Relaxed structures: I4/mcm Ta2B(001) on Pm-3m BaZrO3(100)

1 cell of Ta2B(001) on 2 of BaZrO3(100), with [100] along [011]; the film is strained by +2.8% and +2.8% in the plane and −2.1% along its normal. The learned potential PET-MAD placed the film on the substrate, for up to three pairs of terminations. DFT then relaxed up to 6 Å on each side of the interface, with the rest of the substrate held and the rest of the film rigid, and the same atoms of each slab alone.

The interface (10 B, 10 Ba, 30 O, 20 Ta and 10 Zr atoms), relaxed in r2SCAN+rVV10:
80
Lattice="4.1947 4.1947 0 -4.1947 4.1947 0 0 0 44.8" pbc="T T F"
O 2.089 2.092 6.825
O 2.089 6.287 6.825
Ba -4.188 4.197 6.975
Ba 0.007 4.197 6.975
Zr -2.097 2.097 8.867
O -0.001 2.091 8.893
O -2.1 4.192 8.893
O 2.095 4.192 8.893
Zr -2.097 6.291 8.867
O -0.001 6.285 8.893
Ba -4.195 4.194 11.04
Ba 0 4.194 11.04
O -2.098 6.291 11.017
O 2.097 6.29 11.017
Zr -2.097 2.097 13.107
O 0 2.097 13.107
Zr 2.097 2.097 13.107
O -2.097 4.195 13.107
O 2.097 4.195 13.107
O 0 6.292 13.107
Ba 0 0 15.204
O -2.097 2.097 15.204
O 2.097 2.097 15.204
Ba 0 4.195 15.204
Zr -2.097 2.097 17.302
O 0 2.097 17.302
Zr 2.097 2.097 17.302
O -2.097 4.195 17.302
O 2.097 4.195 17.302
O 0 6.292 17.302
Ba 0 0 19.399
O -2.097 2.097 19.399
O 2.097 2.097 19.399
Ba 0 4.195 19.399
Zr -2.097 2.097 21.54
Zr 2.098 2.098 21.464
O 0.002 2.159 21.498
O -2.158 4.197 21.498
O 2.158 4.193 21.498
O -0.002 6.231 21.498
Ba 0.001 0.001 23.549
Ba -0.001 4.195 23.549
O -2.097 2.098 23.633
O 2.097 2.098 23.563
Zr 2.098 2.1 25.612
O 0.019 1.595 25.767
O -1.597 4.215 25.767
O 1.592 4.176 25.765
O -0.02 6.797 25.765
Zr 2.094 6.292 25.875
Ta 0.138 1.408 27.849
Ta 1.406 4.055 27.852
Ta -1.408 4.336 27.85
Ta -0.142 6.981 27.852
B -2.098 2.098 28.519
B 2.096 2.097 29.308
Ta -0.06 2.8 30.275
Ta -2.801 4.136 30.275
Ta 2.798 4.253 30.276
Ta 0.057 5.59 30.276
B 2.096 2.097 31.28
B 2.096 6.292 31.586
Ta 0.015 1.389 32.665
Ta -1.391 4.212 32.665
Ta 1.387 4.178 32.665
Ta -0.019 7.001 32.666
B 2.095 2.097 33.843
B 2.096 6.292 33.84
Ta -0.003 2.799 35.041
Ta -2.801 4.195 35.041
Ta 2.796 4.196 35.042
Ta -0.001 5.592 35.042
B 2.096 2.098 36.22
B 2.096 6.292 36.223
Ta -0.002 1.429 37.428
Ta -1.427 4.195 37.427
Ta 1.428 4.196 37.431
Ta -0.002 6.962 37.429
B -2.097 2.097 38.036
B 2.095 2.096 38.032

The strained slab of I4/mcm Ta2B(001) alone (10 B and 20 Ta atoms), relaxed in r2SCAN+rVV10:
30
Lattice="4.1947 4.1947 0 -4.1947 4.1947 0 0 0 24" pbc="T T F"
Ta -0.037 1.377 6.927
Ta -1.381 4.159 6.927
Ta 1.373 4.23 6.928
Ta 0.033 7.013 6.927
B 2.095 2.096 7.982
B 2.095 6.292 8.106
Ta 0.011 2.778 9.268
Ta -2.781 4.208 9.268
Ta 2.776 4.181 9.267
Ta -0.016 5.611 9.267
B 2.095 6.292 10.381
B 2.095 2.097 10.47
Ta -0.008 1.386 11.659
Ta -1.389 4.189 11.659
Ta 1.384 4.2 11.659
Ta 0.003 7.003 11.659
B 2.095 2.097 12.844
B 2.095 6.291 12.84
Ta -0.004 2.798 14.042
Ta -2.801 4.194 14.042
Ta 2.795 4.195 14.043
Ta -0.002 5.592 14.043
B 2.095 2.097 15.221
B 2.096 6.291 15.224
Ta -0.003 1.428 16.429
Ta -1.428 4.194 16.428
Ta 1.427 4.196 16.431
Ta -0.003 6.961 16.43
B 2.094 2.095 17.033
B 2.096 6.291 17.037

The interface (10 B, 10 Ba, 30 O, 20 Ta and 10 Zr atoms), relaxed in r2SCAN+rVV10:
80
Lattice="4.1947 4.1947 0 -4.1947 4.1947 0 0 0 44.8" pbc="T T F"
O 2.089 2.092 6.742
O 2.089 6.287 6.742
Ba -4.188 4.197 6.892
Ba 0.007 4.197 6.892
Zr -2.097 2.097 8.783
O -0.001 2.091 8.809
O -2.1 4.192 8.809
O 2.095 4.192 8.809
Zr -2.097 6.291 8.783
O -0.001 6.285 8.809
O -2.098 6.291 10.934
O 2.097 6.29 10.934
Ba -4.195 4.194 10.957
Ba 0 4.194 10.957
Zr -2.097 2.097 13.024
O 0 2.097 13.024
Zr 2.097 2.097 13.024
O -2.097 4.195 13.024
O 2.097 4.195 13.024
O 0 6.292 13.024
Ba 0 0 15.121
O -2.097 2.097 15.121
O 2.097 2.097 15.121
Ba 0 4.195 15.121
Zr -2.097 2.097 17.218
O 0 2.097 17.218
Zr 2.097 2.097 17.218
O -2.097 4.195 17.218
O 2.097 4.195 17.218
O 0 6.292 17.218
Ba 0 0 19.316
O -2.097 2.097 19.316
O 2.097 2.097 19.316
Ba 0 4.195 19.316
O 0.001 2.032 21.413
Zr -2.097 2.098 21.401
Zr 2.097 2.098 21.43
O -2.032 4.196 21.413
O 2.032 4.194 21.413
O -0.001 6.358 21.413
Ba 0 0 23.47
O -2.097 2.097 23.487
O 2.098 2.098 23.545
Ba 0 4.195 23.47
Zr -2.097 2.097 25.601
Zr 2.098 2.098 25.7
O 0.016 2.623 25.69
O -2.622 4.211 25.691
O 2.623 4.179 25.691
O -0.016 5.767 25.691
B -2.098 2.098 27.75
Ta -0.019 2.792 27.797
Ta -2.792 4.176 27.796
Ta 2.793 4.215 27.797
Ta 0.02 5.596 27.796
B -2.096 6.292 28.732
B -2.095 2.095 29.425
Ta 0.099 1.383 30.261
Ta 1.385 4.096 30.261
Ta -1.383 4.291 30.26
Ta -0.096 7.005 30.26
B -2.096 2.096 31.263
B -2.096 6.291 31.555
Ta 0.001 2.799 32.654
Ta -2.799 4.195 32.654
Ta 2.802 4.193 32.654
Ta 0.002 5.588 32.654
B -2.096 2.096 33.793
B -2.096 6.29 33.894
Ta -0.002 1.409 35.042
Ta -1.41 4.189 35.042
Ta 1.411 4.199 35.042
Ta 0.006 6.978 35.042
B -2.095 2.096 36.235
B -2.095 6.29 36.203
Ta -0.024 2.781 37.398
Ta -2.785 4.169 37.398
Ta 2.787 4.223 37.399
Ta 0.028 5.599 37.396
B 2.097 6.291 38.026

The strained slab of I4/mcm Ta2B(001) alone (10 B and 20 Ta atoms), relaxed in r2SCAN+rVV10:
30
Lattice="4.1947 4.1947 0 -4.1947 4.1947 0 0 0 24" pbc="T T F"
B -2.096 2.097 6.605
Ta -0.022 2.791 7.251
Ta -2.789 4.17 7.251
Ta 2.791 4.217 7.251
Ta 0.024 5.601 7.25
B -2.097 2.097 8.41
B -2.096 6.292 8.496
Ta -0.017 1.403 9.617
Ta -1.401 4.177 9.617
Ta 1.403 4.212 9.617
Ta 0.019 6.987 9.617
B -2.096 6.292 10.7
B -2.096 2.097 10.863
Ta 0 2.8 12.003
Ta -2.799 4.196 12.003
Ta 2.801 4.194 12.003
Ta 0.001 5.589 12.003
B -2.097 2.097 13.142
B -2.096 6.291 13.243
Ta -0.003 1.41 14.391
Ta -1.41 4.19 14.391
Ta 1.41 4.2 14.391
Ta 0.005 6.979 14.391
B -2.096 2.098 15.584
B -2.095 6.291 15.552
Ta -0.025 2.782 16.747
Ta -2.785 4.17 16.747
Ta 2.787 4.224 16.748
Ta 0.027 5.6 16.745
B -2.098 2.097 17.375

The interface (10 B, 10 Ba, 30 O, 20 Ta and 10 Zr atoms), relaxed in r2SCAN+rVV10:
80
Lattice="4.1947 4.1947 0 -4.1947 4.1947 0 0 0 44.8" pbc="T T F"
O 2.089 2.092 7
O 2.089 6.287 7
Ba -4.188 4.197 7.15
Ba 0.007 4.197 7.15
Zr -2.097 2.097 9.042
Zr -2.097 6.291 9.042
O -0.001 2.091 9.068
O -2.1 4.192 9.068
O 2.095 4.192 9.068
O -0.001 6.285 9.068
Ba -4.195 4.194 11.215
Ba 0 4.194 11.215
O -2.098 6.291 11.193
O 2.097 6.29 11.193
Zr -2.097 2.097 13.282
O 0 2.097 13.282
Zr 2.097 2.097 13.282
O -2.097 4.195 13.282
O 2.097 4.195 13.282
O 0 6.292 13.282
Ba 0 0 15.38
O -2.097 2.097 15.38
O 2.097 2.097 15.38
Ba 0 4.195 15.38
Zr -2.097 2.097 17.477
O 0 2.097 17.477
Zr 2.097 2.097 17.477
O -2.097 4.195 17.477
O 2.097 4.195 17.477
O 0 6.292 17.477
Ba 0 0 19.574
O -2.097 2.097 19.574
O 2.097 2.097 19.574
Ba 0 4.195 19.574
Zr -2.097 2.098 21.67
Zr 2.098 2.098 21.67
O 0 2.167 21.671
O -2.166 4.196 21.672
O 2.166 4.195 21.669
O 0 6.224 21.67
Ba -0.001 0.002 23.759
O 2.097 2.101 23.774
Ba 0.001 4.196 23.759
O 2.097 6.291 23.773
Zr -2.097 2.1 25.895
Zr 2.097 2.098 25.898
O 0 1.591 25.973
O -1.59 4.197 25.971
O 1.588 4.197 25.975
O -0.001 6.803 25.973
B -2.097 2.1 28.067
B 2.097 2.1 28.073
Ta -0.001 1.41 28.189
Ta -1.409 4.197 28.19
Ta 1.408 4.199 28.187
Ta 0.001 6.983 28.188
B 2.095 6.291 29.745
B 2.095 2.097 29.754
Ta -0.005 2.825 30.698
Ta -2.827 4.192 30.698
Ta 2.824 4.197 30.699
Ta 0 5.564 30.699
B 2.095 2.098 31.769
B 2.096 6.292 31.787
Ta -0.001 1.395 33.075
Ta -1.396 4.194 33.076
Ta 1.393 4.196 33.075
Ta -0.002 6.995 33.076
B 2.096 2.096 34.267
B 2.095 6.291 34.262
Ta -0.003 2.771 35.47
Ta -2.774 4.195 35.47
Ta 2.769 4.196 35.472
Ta 0 5.619 35.472
B -2.097 6.291 36.67
B 2.095 6.292 36.681
Ta 0.003 1.387 37.786
Ta -1.391 4.198 37.79
Ta 1.38 4.191 37.787
Ta -0.006 7 37.792

The strained slab of I4/mcm Ta2B(001) alone (10 B and 20 Ta atoms), relaxed in r2SCAN+rVV10:
30
Lattice="4.1947 4.1947 0 -4.1947 4.1947 0 0 0 24" pbc="T T F"
B -2.1 2.1 6.958
B 2.095 2.101 6.96
Ta -0.003 1.414 7.573
Ta -1.414 4.198 7.572
Ta 1.408 4.198 7.574
Ta -0.003 6.981 7.573
B -2.1 2.1 8.789
B 2.095 2.1 8.793
Ta -0.004 2.803 9.949
Ta -2.803 4.197 9.949
Ta 2.798 4.199 9.949
Ta -0.002 5.592 9.949
B -2.1 2.1 11.147
B 2.094 2.1 11.139
Ta -0.002 1.398 12.329
Ta -1.397 4.197 12.33
Ta 1.392 4.199 12.33
Ta -0.004 6.998 12.33
B 2.095 2.099 13.522
B 2.094 6.294 13.517
Ta -0.004 2.773 14.724
Ta -2.775 4.198 14.724
Ta 2.768 4.199 14.726
Ta -0.001 5.622 14.726
B -2.101 2.1 15.936
B 2.097 2.099 15.924
Ta 0.002 1.39 17.041
Ta -1.393 4.201 17.044
Ta 1.379 4.194 17.042
Ta -0.007 7.003 17.046
